Relaxed crystal structures

Sr2FeOsO6 (Fm-3m), relaxed in r2SCAN+U:
{"group": "Fm-3m", "cell": {"a": 7.88}, "sites": [["Sr", "8c", 0.25, 0.25, 0.25], ["Fe", "4a", 0, 0, 0], ["Os", "4b", 0.5, 0.5, 0.5], ["O", "24e", 0.2531, 0, 0]]}

Sr2FeGaO5 (Ima2), relaxed in r2SCAN+U:
{"group": "Ima2", "cell": {"a": 15.341, "b": 5.73, "c": 5.526}, "sites": [["Sr", "8c", 0.1098, 0.0187, 0.5], ["Fe", "4a", 0, 0, 0.0049], ["Ga", "4b", 0.25, 0.9282, 0.97], ["O", "8c", 0.9916, 0.253, 0.2536], ["O", "8c", 0.1422, 0.0556, 0.0246], ["O", "4b", 0.25, 0.8557, 0.638]]}

Sr2FeGaO5 (Ima2), relaxed in PBEsol:
{"group": "Ima2", "cell": {"a": 16.214, "b": 5.436, "c": 5.29}, "sites": [["Sr", "8c", 0.1106, 0.0134, 0.5], ["Fe", "4a", 0, 0, 0.0025], ["Ga", "4b", 0.25, 0.9296, 0.9572], ["O", "8c", 0.9959, 0.2514, 0.2514], ["O", "8c", 0.1441, 0.0399, 0.0196], ["O", "4b", 0.25, 0.8865, 0.6026]]}

SrFeBO4 (P63), relaxed in r2SCAN+U:
{"group": "P6_3", "cell": {"a": 4.895, "c": 8.38}, "sites": [["Sr", "2a", 0, 0, 0.25], ["Fe", "2b", "1/3", "2/3", 0.0367], ["B", "2b", "1/3", "2/3", 0.434], ["O", "2b", "1/3", "2/3", 0.257], ["O", "6c", 0.3703, 0.3132, -0.0126]]}

Sr2FeCrO5 (Ima2), relaxed in r2SCAN+U:
{"group": "Ima2", "cell": {"a": 15.24, "b": 5.692, "c": 5.533}, "sites": [["Sr", "8c", 0.1075, 0.0159, 0.5], ["Cr", "4a", 0, 0, 0.0048], ["Fe", "4b", 0.25, 0.9331, 0.965], ["O", "8c", 0.9913, 0.2524, 0.2529], ["O", "8c", 0.1363, 0.0477, 0.0148], ["O", "4b", 0.25, 0.8568, 0.6321]]}

Sr2FeGeO5 (Cc), relaxed in r2SCAN+U:
{"group": "Cc", "cell": {"a": 16.953, "b": 5.829, "c": 5.507, "beta": 108.24}, "sites": [["Sr", "4a", 0, 0.2276, 0], ["Sr", "4a", 0.2008, 0.272, 0.1952], ["Fe", "4a", 0.1005, 0.25, 0.5965], ["Ge", "4a", 0.3506, 0.1776, 0.8792], ["O", "4a", 0.0925, 0.4892, 0.832], ["O", "4a", 0.1085, 0.0088, 0.3633], ["O", "4a", 0.2565, 0.3086, 0.7424], ["O", "4a", 0.3512, 0.0904, 0.204], ["O", "4a", 0.4438, 0.3114, 0.917]]}

Sr4Fe2Ga2O11 (Fmmm), relaxed in r2SCAN+U:
{"group": "Fmmm", "cell": {"a": 7.825, "b": 7.85, "c": 15.048}, "sites": [["Sr", "16m", 0, 0.2479, 0.1275], ["Fe", "8d", 0.25, 0, 0.25], ["Ga", "8g", 0.2313, 0, 0], ["O", "4a", 0, 0, 0], ["O", "8e", 0.25, 0.25, 0], ["O", "8f", 0.25, 0.25, 0.25], ["O", "8i", 0, 0, 0.233], ["O", "16n", 0.2084, 0, 0.3767]]}
